Relaxed structures from a DFT study of the Σ33 (225)[1-10] symmetric tilt grain boundary in diamond-cubic Si

They can include metastable forms and reference structures, such as a clean host or a free molecule. Learned potentials proposed many of the starting structures, and made any amorphous part.

One form of the boundary (Si156), relaxed in r2SCAN:
156
Lattice="3.8497 0 0 0 22.1146 0 0 0 37.1084" pbc="T T T"
Si 0.583 1.298 0.076
Si 2.523 10.016 0.382
Si 2.497 7.67 0.61
Si 0.547 16.396 0.892
Si 0.591 14.058 1.241
Si 2.515 0.641 1.277
Si 2.483 20.4 1.425
Si 0.579 6.994 1.775
Si 0.57 4.657 1.995
Si 2.519 13.38 2.429
Si 2.521 11.016 2.522
Si 0.556 19.725 2.594
Si 0.544 17.396 3.018
Si 2.478 4.015 3.193
Si 2.552 1.679 3.42
Si 0.595 10.315 3.68
Si 0.608 7.97 3.909
Si 2.467 16.708 4.212
Si 0.643 1.019 4.614
Si 2.522 14.382 4.584
Si 0.528 20.797 4.659
Si 2.539 7.334 5.104
Si 2.414 4.966 5.365
Si 0.572 11.338 5.789
Si 0.604 13.694 5.766
Si 2.441 20.107 5.77
Si 2.398 17.822 6.266
Si 0.461 4.243 6.554
Si 0.759 1.9 6.835
Si 2.492 10.781 7.037
Si 2.513 8.404 7.209
Si 0.454 17.695 7.622
Si 2.496 20.924 7.933
Si 2.747 1.134 8.028
Si 0.626 13.84 8.153
Si 0.583 7.632 8.308
Si 0.131 5.308 8.636
Si 2.597 12.536 8.722
Si 0.556 19.829 8.716
Si 0.276 15.963 9.218
Si 1.939 4.827 9.959
Si 3.393 1.51 10.326
Si 1.173 8.473 10.414
Si 2.128 16.279 10.583
Si 1.52 2.735 10.983
Si 3.052 11.944 11.007
Si 0.357 19.64 11.014
Si 3.119 9.608 11.125
Si 1.469 6.432 11.605
Si 2.339 18.425 11.624
Si 3.568 21.774 11.854
Si 1.182 12.673 12.201
Si 1.518 14.991 12.501
Si 3.371 6.543 12.934
Si 1.598 0.081 13.18
Si 1.5 2.439 13.346
Si 3.243 8.837 13.323
Si 3.396 15.651 13.728
Si 3.034 17.977 13.874
Si 1.318 9.499 14.441
Si 1.279 11.829 14.439
Si 3.404 3.092 14.539
Si 3.346 5.404 14.962
Si 1.158 18.739 15.039
Si 1.378 21.093 15.263
Si 3.217 12.458 15.637
Si 3.325 14.773 15.895
Si 1.408 6.08 16.145
Si 1.337 8.41 16.507
Si 3.298 21.784 16.462
Si 3.309 2.035 16.653
Si 1.383 15.467 17.045
Si 1.265 17.811 17.222
Si 3.26 9.069 17.676
Si 3.247 11.421 17.764
Si 1.382 2.706 17.853
Si 1.382 5.043 18.25
Si 3.211 18.475 18.413
Si 3.267 20.816 18.63
Si 1.327 12.099 18.936
Si 1.353 14.445 19.164
Si 3.303 5.719 19.447
Si 3.259 8.057 19.796
Si 1.335 21.473 19.831
Si 1.367 1.715 19.979
Si 3.27 15.121 20.33
Si 3.279 17.458 20.549
Si 1.33 8.735 20.984
Si 3.294 2.39 21.148
Si 1.329 11.098 21.076
Si 3.305 4.718 21.572
Si 1.371 18.1 21.748
Si 1.298 20.435 21.974
Si 3.255 11.8 22.234
Si 3.242 14.144 22.464
Si 1.382 5.407 22.766
Si 1.328 7.733 23.138
Si 3.322 1.318 23.213
Si 3.206 21.095 23.168
Si 1.31 14.781 23.658
Si 1.435 17.149 23.92
Si 1.409 2.008 24.324
Si 3.246 8.42 24.32
Si 3.278 10.776 24.343
Si 1.452 4.293 24.821
Si 3.389 17.871 25.108
Si 3.09 20.215 25.39
Si 1.357 11.333 25.592
Si 1.337 13.711 25.764
Si 3.395 4.42 26.176
Si 1.354 1.191 26.488
Si 1.103 20.98 26.582
Si 3.224 8.275 26.707
Si 3.266 14.483 26.862
Si 3.719 16.807 27.19
Si 3.294 2.286 27.271
Si 1.252 9.578 27.277
Si 3.573 6.152 27.772
Si 1.911 17.288 28.513
Si 0.457 20.604 28.88
Si 2.676 13.642 28.968
Si 1.722 5.836 29.138
Si 2.33 19.379 29.537
Si 3.493 2.474 29.568
Si 0.797 10.17 29.561
Si 0.731 12.506 29.679
Si 1.511 3.69 30.178
Si 2.38 15.682 30.159
Si 0.282 0.341 30.408
Si 2.668 9.442 30.755
Si 2.331 7.124 31.055
Si 0.479 15.572 31.489
Si 2.252 22.034 31.735
Si 0.606 13.277 31.877
Si 2.35 19.676 31.9
Si 0.453 6.464 32.282
Si 0.816 4.138 32.428
Si 2.571 10.285 32.993
Si 2.531 12.615 32.996
Si 0.446 19.023 33.093
Si 0.503 16.711 33.516
Si 2.691 3.376 33.593
Si 2.472 1.021 33.817
Si 0.632 9.657 34.191
Si 0.525 7.342 34.449
Si 2.441 16.035 34.699
Si 0.552 0.33 35.016
Si 2.513 13.704 35.061
Si 0.541 20.08 35.208
Si 2.467 6.647 35.599
Si 2.584 4.304 35.777
Si 0.59 13.045 36.23
Si 0.602 10.693 36.318
Si 2.468 19.409 36.407
Si 2.468 17.071 36.804
Si 0.638 3.64 36.967

One form of the boundary (Si152), relaxed in r2SCAN:
152
Lattice="3.8497 0 0 0 22.1146 0 0 0 36.291" pbc="T T T"
Si 2.313 3.681 0.16
Si 2.351 1.348 0.401
Si 0.399 10.04 0.697
Si 0.395 7.686 0.883
Si 2.247 16.418 1.059
Si 2.292 14.066 1.315
Si 0.435 0.708 1.613
Si 0.314 20.494 1.889
Si 2.322 6.988 2.045
Si 2.297 4.644 2.298
Si 0.377 13.373 2.492
Si 0.407 11.051 2.856
Si 2.242 17.495 3.121
Si 2.22 19.834 3.085
Si 0.367 4.01 3.501
Si 0.488 1.641 3.8
Si 2.336 10.373 4.045
Si 2.366 8.022 4.142
Si 0.317 16.798 4.219
Si 0.438 14.488 4.538
Si 2.438 0.922 5.012
Si 2.115 20.678 5.327
Si 0.45 7.482 5.4
Si 0.42 5.109 5.589
Si 2.389 14.328 5.87
Si 2.392 10.544 6.426
Si 0.19 17.527 6.423
Si 0.122 19.885 6.521
Si 2.352 4.364 6.705
Si 0.406 9.27 7.049
Si 2.812 2.041 7.073
Si 2.093 16.355 7.108
Si 2.836 12.644 7.466
Si 1.014 1.586 8.419
Si 1.757 5.298 8.777
Si 1.038 13.099 8.812
Si 3.444 20.328 8.837
Si 1.498 15.421 9.181
Si 3.728 8.827 9.364
Si 3.66 6.47 9.462
Si 1.458 21.601 9.459
Si 1.46 3.271 10.015
Si 3.429 16.166 10.296
Si 3.399 18.539 10.485
Si 1.734 9.621 10.558
Si 1.411 11.98 10.873
Si 3.411 3.43 11.348
Si 3.533 5.741 11.667
Si 1.484 19.079 11.743
Si 1.514 21.43 11.84
Si 3.361 12.698 12.085
Si 3.482 15.068 12.384
Si 1.607 6.438 12.764
Si 1.629 8.777 12.8
Si 3.443 22.108 13.03
Si 3.473 2.316 13.394
Si 1.553 15.702 13.587
Si 1.528 18.045 13.84
Si 3.535 9.437 13.996
Si 3.415 11.765 14.272
Si 1.558 3.009 14.57
Si 1.602 5.361 14.826
Si 3.455 18.743 15.003
Si 3.45 21.098 15.188
Si 1.498 12.405 15.484
Si 1.536 14.738 15.725
Si 3.526 6.041 15.969
Si 3.507 8.401 16.136
Si 1.524 21.768 16.396
Si 1.572 1.992 16.699
Si 3.459 15.415 16.895
Si 3.459 17.757 17.136
Si 1.572 9.065 17.332
Si 1.524 11.404 17.635
Si 3.507 2.656 17.895
Si 3.526 5.016 18.062
Si 1.536 18.434 18.306
Si 1.498 20.767 18.547
Si 3.45 12.074 18.843
Si 3.455 14.428 19.028
Si 1.602 5.696 19.205
Si 1.558 8.049 19.46
Si 3.415 21.407 19.759
Si 3.535 1.621 20.035
Si 1.528 15.127 20.19
Si 1.553 17.47 20.444
Si 3.473 8.741 20.637
Si 3.443 11.064 21.001
Si 1.629 2.281 21.23
Si 1.607 4.62 21.267
Si 3.482 18.104 21.646
Si 3.361 20.473 21.946
Si 1.514 11.742 22.191
Si 1.484 14.092 22.287
Si 3.533 5.316 22.364
Si 3.411 7.627 22.683
Si 1.411 21.192 23.157
Si 1.734 1.436 23.473
Si 3.399 14.633 23.546
Si 3.429 17.006 23.735
Si 1.46 7.787 24.016
Si 3.66 4.588 24.568
Si 1.458 11.57 24.572
Si 3.728 2.23 24.667
Si 1.498 17.751 24.85
Si 3.444 12.844 25.194
Si 1.038 20.073 25.219
Si 1.757 5.759 25.254
Si 1.014 9.471 25.611
Si 2.836 20.528 26.565
Si 2.093 16.817 26.922
Si 0.406 1.787 26.982
Si 2.812 9.016 26.958
Si 2.352 6.694 27.326
Si 0.122 13.287 27.509
Si 2.392 0.513 27.604
Si 0.19 15.645 27.608
Si 2.389 18.844 28.161
Si 0.42 5.948 28.441
Si 0.45 3.575 28.631
Si 2.115 12.494 28.704
Si 2.438 10.135 29.019
Si 0.438 18.684 29.493
Si 0.317 16.374 29.812
Si 2.366 3.035 29.889
Si 2.336 0.685 29.986
Si 0.488 9.416 30.231
Si 0.367 7.047 30.53
Si 2.22 13.338 30.946
Si 2.242 15.677 30.91
Si 0.407 0.007 31.175
Si 0.377 19.798 31.539
Si 2.297 6.413 31.733
Si 2.322 4.07 31.986
Si 0.314 12.678 32.141
Si 0.435 10.35 32.417
Si 2.292 19.106 32.716
Si 2.247 16.754 32.972
Si 0.395 3.371 33.148
Si 0.399 1.017 33.333
Si 2.351 9.709 33.63
Si 2.313 7.376 33.87
Si 0.324 16.074 34.114
Si 0.343 13.714 34.281
Si 2.325 0.347 34.542
Si 2.278 20.123 34.844
Si 0.391 6.7 35.041
Si 0.391 4.358 35.281
Si 2.278 13.049 35.478
Si 2.325 10.71 35.78
Si 0.343 19.458 36.04
Si 0.324 17.098 36.208

One form of the boundary (Si156), relaxed in r2SCAN:
156
Lattice="3.8497 0 0 0 22.1146 0 0 0 36.9819" pbc="T T T"
Si 0.58 1.159 0.005
Si 2.505 9.898 0.458
Si 2.567 7.551 0.655
Si 0.51 16.253 0.84
Si 2.508 0.485 1.187
Si 0.54 13.92 1.247
Si 2.459 20.252 1.335
Si 0.665 6.884 1.828
Si 0.572 4.534 1.934
Si 2.469 13.246 2.446
Si 0.526 19.595 2.51
Si 2.489 10.877 2.619
Si 0.481 17.278 2.957
Si 2.472 3.838 3.079
Si 2.545 1.521 3.315
Si 0.563 10.182 3.807
Si 0.779 7.826 4.001
Si 2.395 16.612 4.165
Si 0.632 0.895 4.514
Si 2.398 14.293 4.572
Si 0.502 20.684 4.564
Si 2.753 7.056 5.147
Si 2.39 4.735 5.238
Si 2.414 20.027 5.685
Si 0.464 13.634 5.768
Si 0.366 11.268 5.899
Si 2.358 17.755 6.21
Si 0.416 4.076 6.451
Si 0.739 1.773 6.731
Si 2.251 10.831 7.216
Si 3.475 7.475 7.39
Si 0.415 17.681 7.565
Si 2.465 20.878 7.836
Si 2.713 1.073 7.924
Si 1.608 8.677 8.021
Si 0.524 13.916 8.144
Si 3.703 5.318 8.399
Si 0.526 19.816 8.633
Si 2.488 12.662 8.76
Si 0.212 16.024 9.207
Si 1.713 4.967 9.747
Si 3.287 1.605 10.194
Si 1.399 8.759 10.322
Si 2.072 16.375 10.556
Si 1.4 2.858 10.81
Si 0.317 19.735 10.933
Si 3.061 12.13 11.03
Si 3.31 9.821 11.119
Si 1.51 6.624 11.389
Si 2.299 18.532 11.564
Si 3.524 21.889 11.738
Si 1.186 12.83 12.223
Si 1.509 15.134 12.504
Si 3.417 6.698 12.745
Si 1.559 0.211 13.055
Si 1.461 2.577 13.186
Si 3.361 8.97 13.269
Si 3.384 15.792 13.716
Si 3.021 18.114 13.807
Si 3.376 3.235 14.383
Si 1.422 9.626 14.391
Si 1.293 11.952 14.44
Si 3.379 5.555 14.789
Si 1.146 18.883 14.953
Si 1.362 21.24 15.147
Si 3.23 12.578 15.639
Si 3.302 14.896 15.875
Si 1.444 6.221 15.998
Si 3.286 21.935 16.336
Si 1.399 8.538 16.445
Si 3.306 2.189 16.509
Si 1.353 15.591 17.021
Si 1.26 17.942 17.126
Si 3.316 9.195 17.62
Si 1.385 2.863 17.707
Si 3.267 11.542 17.767
Si 1.415 5.195 18.115
Si 3.208 18.608 18.299
Si 3.269 20.955 18.496
Si 1.345 12.217 18.949
Si 1.283 14.564 19.146
Si 3.339 5.862 19.331
Si 3.31 8.195 19.738
Si 1.342 21.63 19.678
Si 1.391 1.863 19.826
Si 3.185 15.23 20.319
Si 3.278 17.58 20.425
Si 1.381 8.869 20.937
Si 3.324 2.519 21.001
Si 1.361 11.237 21.11
Si 3.368 4.837 21.448
Si 1.377 18.276 21.57
Si 1.305 20.593 21.806
Si 3.287 11.932 22.298
Si 3.07 14.289 22.492
Si 1.454 5.503 22.656
Si 3.218 21.219 23.005
Si 3.347 1.431 23.055
Si 1.451 7.822 23.063
Si 1.096 15.058 23.638
Si 1.459 17.38 23.729
Si 1.436 2.087 24.176
Si 3.385 8.481 24.259
Si 3.484 10.846 24.39
Si 1.492 4.36 24.701
Si 3.434 18.038 24.942
Si 3.111 20.341 25.222
Si 1.599 11.283 25.707
Si 0.374 14.639 25.881
Si 3.435 4.434 26.056
Si 1.385 1.236 26.327
Si 1.137 21.042 26.415
Si 2.242 13.437 26.512
Si 3.325 8.199 26.635
Si 0.147 16.797 26.89
Si 3.324 2.299 27.123
Si 1.362 9.452 27.251
Si 3.638 6.091 27.698
Si 2.137 17.148 28.238
Si 0.563 20.51 28.685
Si 2.45 13.356 28.813
Si 1.778 5.74 29.047
Si 2.449 19.256 29.301
Si 3.533 2.38 29.424
Si 0.788 9.985 29.521
Si 0.54 12.294 29.61
Si 2.339 15.491 29.88
Si 1.55 3.582 30.055
Si 0.326 0.226 30.229
Si 2.663 9.284 30.714
Si 2.341 6.981 30.994
Si 0.433 15.417 31.236
Si 2.291 21.904 31.546
Si 2.389 19.538 31.677
Si 0.489 13.145 31.76
Si 0.465 6.323 32.207
Si 0.828 4.001 32.298
Si 2.557 10.162 32.931
Si 2.427 12.488 32.882
Si 0.474 18.879 32.874
Si 0.471 16.56 33.28
Si 2.704 3.232 33.444
Si 2.488 0.875 33.638
Si 0.62 9.536 34.13
Si 0.548 7.219 34.366
Si 2.406 15.894 34.488
Si 0.564 0.18 34.827
Si 2.451 13.577 34.936
Si 0.544 19.926 34.999
Si 2.496 6.523 35.512
Si 2.59 4.173 35.617
Si 0.534 12.92 36.111
Si 2.465 19.252 36.198
Si 0.583 10.572 36.258
Si 2.435 16.919 36.606
Si 0.642 3.507 36.79

The cleaved cell (Si156, net moment 0.7 μB), relaxed in r2SCAN with forces of up to 0.15 eV/Å left:
156
Lattice="3.8497 0 0 0 22.1146 0 0 0 50.1084" pbc="T T F"
Si 3.756 5.773 6.6
Si 3.306 14.271 6.796
Si 1.771 4.602 7.289
Si 1.384 15.453 7.442
Si 1.367 8.823 7.569
Si 3.436 1.109 7.816
Si 3.299 10.003 8.235
Si 1.528 2.419 8.256
Si 3.294 12.458 8.436
Si 1.399 17.558 8.416
Si 1.227 6.668 8.634
Si 3.328 18.818 9.074
Si 3.352 21.319 9.31
Si 1.368 12.931 9.717
Si 1.378 15.328 9.934
Si 3.171 6.691 10.02
Si 3.223 9.015 10.414
Si 1.422 2.227 10.615
Si 1.421 21.946 10.561
Si 3.302 15.854 11.158
Si 3.318 18.176 11.364
Si 1.308 9.583 11.618
Si 3.335 3.041 11.738
Si 1.345 11.906 11.837
Si 3.276 5.428 12.036
Si 1.394 18.824 12.534
Si 1.393 21.14 12.746
Si 3.274 12.518 13.019
Si 1.354 6.092 13.276
Si 3.285 14.839 13.268
Si 1.348 8.437 13.672
Si 3.321 2.125 13.939
Si 3.314 21.878 13.869
Si 1.362 15.496 14.428
Si 1.392 17.826 14.655
Si 3.274 9.09 14.877
Si 1.393 2.783 15.132
Si 3.285 11.442 15.102
Si 1.37 5.12 15.446
Si 3.321 18.524 15.805
Si 3.29 20.871 16.008
Si 1.362 12.106 16.277
Si 1.362 14.45 16.522
Si 3.297 5.777 16.664
Si 3.275 8.106 17.024
Si 1.358 21.531 17.185
Si 1.385 1.777 17.263
Si 3.286 15.142 17.674
Si 3.346 17.482 17.917
Si 1.348 8.766 18.236
Si 3.312 2.447 18.428
Si 1.357 11.119 18.406
Si 3.315 4.777 18.809
Si 1.431 18.136 19.097
Si 1.325 20.475 19.312
Si 3.282 11.82 19.561
Si 3.261 14.165 19.8
Si 1.394 5.449 20.019
Si 1.349 7.769 20.402
Si 3.345 1.37 20.497
Si 3.234 21.143 20.488
Si 1.333 14.805 20.986
Si 1.476 17.175 21.256
Si 1.432 2.058 21.606
Si 3.268 8.443 21.599
Si 3.308 10.796 21.663
Si 1.468 4.344 22.088
Si 3.426 17.904 22.43
Si 3.121 20.251 22.697
Si 1.388 11.347 22.912
Si 1.368 13.725 23.079
Si 3.413 4.465 23.449
Si 1.373 1.233 23.765
Si 1.137 21.021 23.873
Si 3.245 8.292 23.996
Si 3.3 14.501 24.166
Si 3.312 2.328 24.54
Si 3.748 16.824 24.496
Si 1.274 9.585 24.587
Si 3.597 6.179 25.071
Si 1.934 17.3 25.81
Si 0.484 20.625 26.153
Si 2.684 13.641 26.254
Si 1.747 5.87 26.441
Si 3.514 2.506 26.839
Si 2.358 19.401 26.807
Si 0.822 10.171 26.882
Si 0.739 12.506 26.956
Si 2.399 15.681 27.439
Si 1.532 3.717 27.457
Si 0.307 0.368 27.663
Si 2.692 9.456 28.091
Si 2.346 7.144 28.38
Si 0.499 15.568 28.756
Si 2.277 22.062 28.982
Si 0.62 13.277 29.149
Si 2.378 19.704 29.163
Si 0.468 6.495 29.618
Si 0.84 4.17 29.7
Si 2.594 10.298 30.344
Si 2.546 12.619 30.264
Si 0.473 19.039 30.346
Si 0.527 16.723 30.764
Si 2.721 3.413 30.852
Si 2.495 1.055 31.051
Si 0.654 9.686 31.563
Si 0.539 7.376 31.804
Si 2.465 16.036 31.933
Si 0.573 0.355 32.23
Si 2.528 13.709 32.316
Si 0.571 20.102 32.455
Si 2.628 4.356 33.025
Si 2.48 6.702 32.974
Si 0.604 13.051 33.48
Si 2.499 19.413 33.644
Si 0.621 10.712 33.718
Si 2.499 17.074 34.02
Si 0.689 3.696 34.193
Si 0.593 1.35 34.37
Si 2.541 10.058 34.934
Si 2.507 7.713 35.136
Si 0.578 16.401 35.205
Si 2.519 0.652 35.519
Si 0.597 14.058 35.578
Si 2.516 20.444 35.748
Si 0.66 4.704 36.329
Si 0.585 7.066 36.34
Si 2.521 13.395 36.765
Si 0.593 19.797 36.922
Si 2.522 11.028 37.129
Si 0.591 17.495 37.265
Si 2.583 3.956 37.425
Si 2.534 1.652 37.635
Si 0.592 10.367 38.381
Si 2.518 16.905 38.456
Si 0.546 7.949 38.587
Si 0.61 1.02 38.806
Si 2.527 14.591 38.778
Si 0.607 20.826 39.02
Si 2.569 4.706 39.611
Si 2.463 7.088 39.742
Si 0.603 13.987 39.952
Si 2.533 20.347 40.265
Si 0.603 11.665 40.42
Si 2.528 17.97 40.553
Si 0.656 4.083 40.854
Si 0.629 1.628 41.1
Si 2.55 0.395 41.777
Si 2.53 11.558 41.773
Si 0.604 17.534 41.84
Si 0.938 6.224 41.973
Si 2.847 7.608 42.087
Si 0.606 15.115 42.115
Si 2.53 13.828 42.201
Si 2.539 20.443 42.802
Si 0.612 19.299 43.508
